Relaxed surfaces of ScZrTi4Zn12O7N11 (Pc)

Miller indices refer to the conventional cell with roughly a = 9.9 Å, b = 17.1 Å, c = 5.2 Å, beta = 90.0°. A slab's termination, or an adsorbate's site, needn't be the most stable one. Unless it was free, the lattice is the bulk crystal's, which may come from another functional.

A (010) slab with C added as an adsorbate (1 C, 22 N, 14 O, 2 Sc, 8 Ti, 24 Zn and 2 Zr atoms), relaxed in RPBE with the first 54 atoms held:
73
Lattice="5.3358 0 0 -0.0035 10.0427 0 0 0 30.4897" pbc="T T F"
Sc 2.791 0.045 6.25
O 4.798 3.333 6.314
O 4.8 6.673 6.281
O 4.704 0.016 6.385
Zn 2.928 6.686 6.606
Zn 2.942 3.329 6.721
Zn 0.07 5.013 7.167
O 2.113 5.021 7.241
Zn 0.09 8.305 7.207
N 2.128 8.402 7.182
Zn 0.09 1.73 7.298
N 2.128 1.638 7.36
Ti 2.663 1.7 9.247
Zr 2.66 8.379 9.213
N 4.605 1.78 9.283
Zn 2.703 4.991 9.29
N 4.783 5.007 9.265
N 4.756 8.258 9.274
N 2.084 0.098 10.146
N 1.938 3.277 10.132
Zn 0.003 0.034 10.167
Ti 5.323 3.365 10.162
Ti 0.009 6.637 10.182
N 1.944 6.678 10.179
N 4.769 3.428 12.034
Zn 2.711 0.023 12.114
O 4.755 0 12.12
Zn 2.678 3.361 12.093
N 4.774 6.609 12.056
Zn 2.688 6.655 12.128
Zn 0.04 1.707 13.008
Ti 5.322 5.011 13.029
Zn 0.042 8.341 13.016
O 2.093 8.378 13.044
O 2.084 1.678 13.064
N 1.932 5.005 13.152
N 4.6 5.005 14.838
O 4.752 1.678 14.926
O 4.761 8.378 14.946
Zn 2.708 1.707 14.981
Ti 2.654 5.011 14.961
Zn 2.71 8.341 14.974
Zn 0.043 0.023 15.875
O 2.087 0 15.87
Zn 0.01 3.361 15.897
N 2.106 6.609 15.933
Zn 0.02 6.655 15.862
N 2.101 3.428 15.956
Zn 2.671 0.034 17.822
N 4.752 0.098 17.843
Ti 2.655 3.365 17.828
Ti 2.677 6.637 17.807
N 4.612 6.678 17.811
N 4.606 3.277 17.858
Ti 5.327 1.701 18.746
N 1.935 1.781 18.69
Zn 0.041 4.998 18.73
N 2.12 5.015 18.713
N 2.065 8.261 18.751
Zr 5.316 8.389 18.803
Zn 2.755 1.728 20.645
N 4.761 1.68 20.597
O 4.785 4.984 20.75
Zn 2.746 4.957 20.776
Zn 2.483 8.245 20.83
N 4.777 8.447 20.868
Zn 0.274 3.303 21.265
O 2.053 0.012 21.533
O 2.123 3.302 21.689
O 2.094 6.562 21.671
Sc 0.166 0.216 21.87
Zn 0.202 6.306 21.997
C 4.882 8.168 22.145

A (010) slab with C added as an adsorbate (1 C, 22 N, 14 O, 2 Sc, 8 Ti, 24 Zn and 2 Zr atoms), relaxed in RPBE with the first 54 atoms held:
73
Lattice="5.3358 0 0 -0.0035 10.0427 0 0 0 30.4897" pbc="T T F"
Sc 2.791 0.045 6.25
O 4.798 3.333 6.314
O 4.8 6.673 6.281
O 4.704 0.016 6.385
Zn 2.928 6.686 6.606
Zn 2.942 3.329 6.721
Zn 0.07 5.013 7.167
O 2.113 5.021 7.241
Zn 0.09 8.305 7.207
N 2.128 8.402 7.182
Zn 0.09 1.73 7.298
N 2.128 1.638 7.36
Ti 2.663 1.7 9.247
Zr 2.66 8.379 9.213
N 4.605 1.78 9.283
Zn 2.703 4.991 9.29
N 4.783 5.007 9.265
N 4.756 8.258 9.274
N 2.084 0.098 10.146
N 1.938 3.277 10.132
Zn 0.003 0.034 10.167
Ti 5.323 3.365 10.162
Ti 0.009 6.637 10.182
N 1.944 6.678 10.179
N 4.769 3.428 12.034
Zn 2.711 0.023 12.114
O 4.755 0 12.12
Zn 2.678 3.361 12.093
N 4.774 6.609 12.056
Zn 2.688 6.655 12.128
Zn 0.04 1.707 13.008
Ti 5.322 5.011 13.029
Zn 0.042 8.341 13.016
O 2.093 8.378 13.044
O 2.084 1.678 13.064
N 1.932 5.005 13.152
N 4.6 5.005 14.838
O 4.752 1.678 14.926
O 4.761 8.378 14.946
Zn 2.708 1.707 14.981
Ti 2.654 5.011 14.961
Zn 2.71 8.341 14.974
Zn 0.043 0.023 15.875
O 2.087 0 15.87
Zn 0.01 3.361 15.897
N 2.106 6.609 15.933
Zn 0.02 6.655 15.862
N 2.101 3.428 15.956
Zn 2.671 0.034 17.822
N 4.752 0.098 17.843
Ti 2.655 3.365 17.828
Ti 2.677 6.637 17.807
N 4.612 6.678 17.811
N 4.606 3.277 17.858
Ti 5.317 1.712 18.75
N 1.935 1.771 18.711
N 2.112 4.993 18.73
N 2.081 8.259 18.713
Zn 0.018 4.973 18.764
Zr 5.315 8.38 18.802
Zn 2.815 1.419 20.462
N 4.772 1.631 20.611
O 4.771 4.948 20.761
Zn 2.714 4.951 20.786
Zn 2.753 8.247 20.789
N 4.783 8.404 20.84
Zn 0.198 6.645 21.391
O 2.02 0.017 21.58
O 2.087 6.631 21.662
Sc 0.099 0.085 21.775
Zn 0.023 3.258 21.771
C 2.016 3.562 22.284
O 2.668 3.317 23.269

A (010) slab (22 N, 14 O, 2 Sc, 8 Ti, 24 Zn and 2 Zr atoms), relaxed in RPBE with the first 54 atoms held:
72
Lattice="5.3358 0 0 -0.0035 10.0427 0 0 0 30.4897" pbc="T T F"
Sc 2.791 0.045 6.25
O 4.798 3.333 6.314
O 4.8 6.673 6.281
O 4.704 0.016 6.385
Zn 2.928 6.686 6.606
Zn 2.942 3.329 6.721
Zn 0.07 5.013 7.167
O 2.113 5.021 7.241
Zn 0.09 8.305 7.207
N 2.128 8.402 7.182
Zn 0.09 1.73 7.298
N 2.128 1.638 7.36
Ti 2.663 1.7 9.247
Zr 2.66 8.379 9.213
N 4.605 1.78 9.283
Zn 2.703 4.991 9.29
N 4.783 5.007 9.265
N 4.756 8.258 9.274
N 2.084 0.098 10.146
N 1.938 3.277 10.132
Zn 0.003 0.034 10.167
Ti 5.323 3.365 10.162
Ti 0.009 6.637 10.182
N 1.944 6.678 10.179
N 4.769 3.428 12.034
Zn 2.711 0.023 12.114
O 4.755 0 12.12
Zn 2.678 3.361 12.093
N 4.774 6.609 12.056
Zn 2.688 6.655 12.128
Zn 0.04 1.707 13.008
Ti 5.322 5.011 13.029
Zn 0.042 8.341 13.016
O 2.093 8.378 13.044
O 2.084 1.678 13.064
N 1.932 5.005 13.152
N 4.6 5.005 14.838
O 4.752 1.678 14.926
O 4.761 8.378 14.946
Zn 2.708 1.707 14.981
Ti 2.654 5.011 14.961
Zn 2.71 8.341 14.974
Zn 0.043 0.023 15.875
O 2.087 0 15.87
Zn 0.01 3.361 15.897
N 2.106 6.609 15.933
Zn 0.02 6.655 15.862
N 2.101 3.428 15.956
Zn 2.671 0.034 17.822
N 4.752 0.098 17.843
Ti 2.655 3.365 17.828
Ti 2.677 6.637 17.807
N 4.612 6.678 17.811
N 4.606 3.277 17.858
Ti 5.33 1.7 18.743
N 1.937 1.78 18.707
Zn 0.034 4.991 18.702
N 2.114 5.007 18.725
N 2.087 8.258 18.715
Zr 5.328 8.379 18.776
N 4.794 1.635 20.63
Zn 2.756 1.728 20.692
O 4.779 5.019 20.749
Zn 2.735 5.009 20.823
Zn 2.758 8.299 20.785
N 4.795 8.399 20.807
Zn 0.27 3.326 21.27
Zn 0.259 6.685 21.383
O 2.036 0.012 21.605
Sc 0.123 0.042 21.74
O 2.126 3.33 21.677
O 2.13 6.668 21.711
